Relaxed structures: Fm-3m PaAs(100) on F-43m BN(100)

4 cells of PaAs(100) on 10 of BN(100), with [01-1] along [02-1]; the film is strained by −1.0% and −1.0% in the plane and +0.5% along its normal. The learned potential PET-MAD placed the film on the substrate, for up to three pairs of terminations. DFT then relaxed up to 6 Å on each side of the interface, with the rest of the substrate held and the rest of the film rigid, and the same atoms of each slab alone.

The strained slab of Fm-3m PaAs(100) alone (16 As and 16 Pa atoms), relaxed in r2SCAN+rVV10:
32
Lattice="-2.5531 7.6592 0 -7.6592 -2.5531 0 0 0 22.4" pbc="T T F"
As -5.614 0.492 6.654
As -1.784 1.769 6.654
As -6.89 4.322 6.654
As -3.061 5.598 6.654
Pa -6.891 -2.062 7.059
Pa -3.061 -0.786 7.059
Pa -8.168 1.767 7.059
Pa -4.338 3.044 7.059
Pa -5.616 0.501 9.693
Pa -1.786 1.777 9.693
Pa -6.892 4.33 9.693
Pa -3.063 5.607 9.693
As -6.892 -2.052 9.856
As -3.062 -0.776 9.856
As -8.168 1.777 9.856
As -4.339 3.054 9.856
As -5.618 0.506 12.579
As -1.789 1.783 12.579
As -6.895 4.336 12.579
As -3.065 5.612 12.579
Pa -6.891 -2.049 12.695
Pa -3.062 -0.772 12.695
Pa -8.168 1.781 12.695
Pa -4.338 3.057 12.695
Pa -5.613 0.487 15.324
Pa -1.784 1.763 15.324
Pa -6.89 4.316 15.324
Pa -3.06 5.593 15.324
As -6.893 -2.072 15.714
As -3.064 -0.795 15.714
As -8.17 1.758 15.714
As -4.34 3.034 15.714

The interface (16 As, 80 B, 80 N and 16 Pa atoms), relaxed in r2SCAN+rVV10:
192
Lattice="-2.5531 7.6592 0 -7.6592 -2.5531 0 0 0 38.4" pbc="T T F"
B -5.109 0.002 7.04
B -0.003 0.002 7.04
B -7.662 2.555 7.04
B -2.556 2.555 7.04
B -5.109 5.108 7.04
N -7.661 -1.284 7.424
N -5.107 -1.267 7.421
N -7.66 1.286 7.421
N -5.107 1.27 7.424
N -2.554 1.286 7.421
N -7.661 3.823 7.424
N -5.107 3.839 7.421
N -2.554 3.823 7.424
N -5.107 6.376 7.424
N -2.554 6.392 7.421
B -6.383 -1.276 8.328
B -3.828 -1.276 8.329
B -6.382 1.277 8.329
B -3.83 1.277 8.328
B -1.276 1.277 8.329
B -8.935 3.831 8.329
B -6.383 3.83 8.328
B -3.828 3.83 8.329
B -1.277 3.83 8.328
B -3.83 6.383 8.328
N -6.395 0 9.235
N -3.817 0 9.236
N -1.289 0 9.235
N -8.948 2.553 9.235
N -6.37 2.553 9.236
N -3.842 2.553 9.235
N -1.264 2.553 9.236
N -8.923 5.106 9.236
N -6.395 5.106 9.235
N -3.817 5.106 9.236
B -7.658 0.001 10.143
B -5.106 0 10.142
B -2.552 0.001 10.143
B 0 0 10.142
B -7.659 2.553 10.142
B -5.105 2.554 10.143
B -2.553 2.553 10.142
B -7.658 5.107 10.143
B -5.106 5.106 10.142
B -2.552 5.107 10.143
N -7.659 -1.276 11.032
N -5.106 -1.276 11.032
N -7.659 1.276 11.032
N -5.106 1.277 11.032
N -2.553 1.276 11.032
N -7.659 3.83 11.032
N -5.106 3.83 11.032
N -2.553 3.83 11.032
N -5.106 6.383 11.032
N -2.553 6.383 11.032
B -6.383 -1.276 11.935
B -3.83 -1.276 11.935
B -6.383 1.276 11.935
B -3.83 1.276 11.935
B -1.276 1.277 11.935
B -8.936 3.83 11.935
B -6.383 3.83 11.935
B -3.83 3.83 11.935
B -1.276 3.83 11.935
B -3.83 6.383 11.935
N -6.383 0 12.838
N -3.83 0 12.838
N -1.276 0 12.838
N -8.936 2.553 12.838
N -6.383 2.553 12.838
N -3.83 2.553 12.838
N -1.276 2.553 12.838
N -8.936 5.106 12.838
N -6.383 5.106 12.838
N -3.83 5.106 12.838
B -7.659 0 13.74
B -5.106 0 13.74
B -2.553 0 13.74
B 0 0 13.74
B -7.659 2.553 13.74
B -5.106 2.553 13.74
B -2.553 2.553 13.74
B -7.659 5.106 13.74
B -5.106 5.106 13.74
B -2.553 5.106 13.74
N -7.659 -1.276 14.643
N -5.106 -1.276 14.643
N -7.659 1.276 14.643
N -5.106 1.277 14.643
N -2.553 1.276 14.643
N -7.659 3.83 14.643
N -5.106 3.83 14.643
N -2.553 3.83 14.643
N -5.106 6.383 14.643
N -2.553 6.383 14.643
B -6.383 -1.276 15.546
B -3.83 -1.276 15.546
B -6.383 1.276 15.546
B -3.83 1.276 15.546
B -1.276 1.277 15.546
B -8.936 3.83 15.546
B -6.383 3.83 15.546
B -3.83 3.83 15.546
B -1.276 3.83 15.546
B -3.83 6.383 15.546
N -6.383 0 16.448
N -3.83 0 16.448
N -1.276 0 16.448
N -8.936 2.553 16.448
N -6.383 2.553 16.448
N -3.83 2.553 16.448
N -1.276 2.553 16.448
N -8.936 5.106 16.448
N -6.383 5.106 16.448
N -3.83 5.106 16.448
B -7.659 -0.002 17.325
B -7.661 2.557 17.34
B -2.564 2.562 17.35
B -2.551 7.652 17.339
B -5.096 -0.01 17.351
B -2.553 0.006 17.356
B -5.107 2.543 17.356
B -7.65 5.1 17.355
B -5.106 5.104 17.357
B -2.562 5.11 17.356
N -7.638 -1.29 18.207
N -7.681 1.285 18.209
N -5.069 -1.276 18.254
N -5.101 1.244 18.268
N -2.56 1.306 18.266
N -7.666 3.819 18.264
N -5.128 3.818 18.262
N -2.591 3.827 18.254
N -5.086 6.39 18.262
N -2.548 6.391 18.265
B -6.345 -1.306 19.113
B -6.426 1.224 19.114
B -1.234 1.325 19.109
B -1.314 3.851 19.112
B -3.832 1.278 19.218
B -8.937 3.825 19.19
B -6.405 3.805 19.178
B -3.892 3.836 19.189
B -6.323 6.373 19.184
B -3.809 6.401 19.182
N -6.418 -0.094 19.981
N -1.163 0.092 20.026
N -6.503 2.457 20.026
N -1.245 2.642 19.98
N -9.038 2.566 20.086
N -8.84 5.08 20.088
N -6.37 5.11 20.054
N -3.84 5.102 20.06
N -3.66 -0.002 20.154
N -4.002 2.55 20.153
B -7.663 -0.034 20.606
B -2.336 0.242 20.726
B -5.33 2.354 20.739
B -2.655 4.996 20.8
B -7.558 5.201 20.788
Pa -8.334 1.76 22.12
Pa -6.942 -1.795 22.15
Pa -3.517 -0.958 22.373
Pa -4.099 3.43 22.42
As -5.614 0.874 22.694
As -1.998 1.618 22.686
As -7.09 4.141 22.796
As -3.073 6.017 22.802
As -6.99 -1.907 25.392
As -3.19 -0.699 25.437
As -8.286 1.852 25.39
Pa -5.709 0.65 25.5
Pa -1.91 1.845 25.498
As -4.428 3.194 25.451
Pa -7.027 4.417 25.547
Pa -3.142 5.74 25.549
As -5.724 0.609 28.327
As -1.895 1.886 28.327
As -7.001 4.439 28.327
As -3.171 5.715 28.327
Pa -6.997 -1.946 28.444
Pa -3.168 -0.67 28.444
Pa -8.274 1.883 28.444
Pa -4.444 3.16 28.444
Pa -5.72 0.59 31.072
Pa -1.89 1.866 31.072
Pa -6.996 4.419 31.072
Pa -3.167 5.696 31.072
As -7 -1.969 31.462
As -3.17 -0.692 31.462
As -8.276 1.861 31.462
As -4.447 3.137 31.462
